Relaxed point defects in AgI2K2HF2 (C2221)

Each is one defect in a periodic cell, named by the atoms that it adds and removes. Nearby atoms may have rearranged, and its site needn't be the most stable one. Unless it was free, the lattice is the bulk crystal's, which may come from another functional.

Rb in place of one K atom (Ag8F16H8I16K15Rb), relaxed in r2SCAN+rVV10:
64
Lattice="11.8397 0 0 2.9599 -10.9259 5.9197 -2.9599 -10.9259 -5.9197" pbc="T T T"
I 0.052 -12.762 -4.448
I 5.868 -12.767 -4.439
I 8.876 -9.059 -4.444
I 2.956 -9.022 -4.445
Ag 7.395 -10.934 -2.956
Ag 1.518 -10.903 -2.925
F 3.768 -16.391 -2.29
F 9.712 -16.434 -2.257
F 0.812 -5.465 -2.309
F 6.735 -5.469 -2.298
K 0.005 -18.047 -1.475
K 5.908 -18.035 -1.474
H 2.955 -16.398 -1.481
H 8.887 -16.427 -1.456
K 0.003 -14.746 -1.482
K 5.92 -14.74 -1.475
I 2.962 -12.819 -1.464
I 0.002 -9.032 -1.477
I 5.92 -9.043 -1.48
K 2.965 -7.11 -1.493
K 8.867 -7.115 -1.49
H -0.013 -5.501 -1.512
H 5.921 -5.468 -1.485
K 2.966 -3.812 -1.486
K 8.884 -3.814 -1.485
I 8.879 -12.773 -1.431
F 2.139 -16.404 -0.668
F 8.06 -16.405 -0.66
F 5.107 -5.473 -0.675
F 11.002 -5.512 -0.711
Ag 4.444 -10.925 0.003
Ag 10.387 -10.899 0.025
Ag 1.486 -0.007 -0.005
F 2.193 -5.494 0.64
F 5.102 -16.377 0.668
F 11.023 -16.382 0.667
F 8.051 -5.45 0.659
K 2.949 -18.034 1.477
K 8.883 -18.037 1.482
H 5.918 -16.375 1.477
H 11.838 -16.38 1.477
K 8.878 -14.75 1.478
K 2.96 -14.748 1.472
I 5.921 -12.809 1.476
I 11.834 -12.823 1.469
I 2.96 -9.035 1.47
I 8.872 -9.036 1.481
K 5.916 -7.11 1.479
K 11.835 -7.115 1.481
H 2.992 -5.477 1.464
H 8.848 -5.481 1.488
K 5.917 -3.82 1.477
Rb 11.842 -3.777 1.472
F 6.732 -16.373 2.29
F 12.651 -16.377 2.287
F 3.787 -5.459 2.293
F 9.644 -5.482 2.318
Ag 13.279 -10.904 2.923
Ag 7.397 -10.929 2.96
I 2.965 -12.767 4.39
I 8.887 -12.82 4.426
I 5.923 -9.043 4.442
I 11.837 -9.036 4.442
Ag 10.321 -10.903 5.894
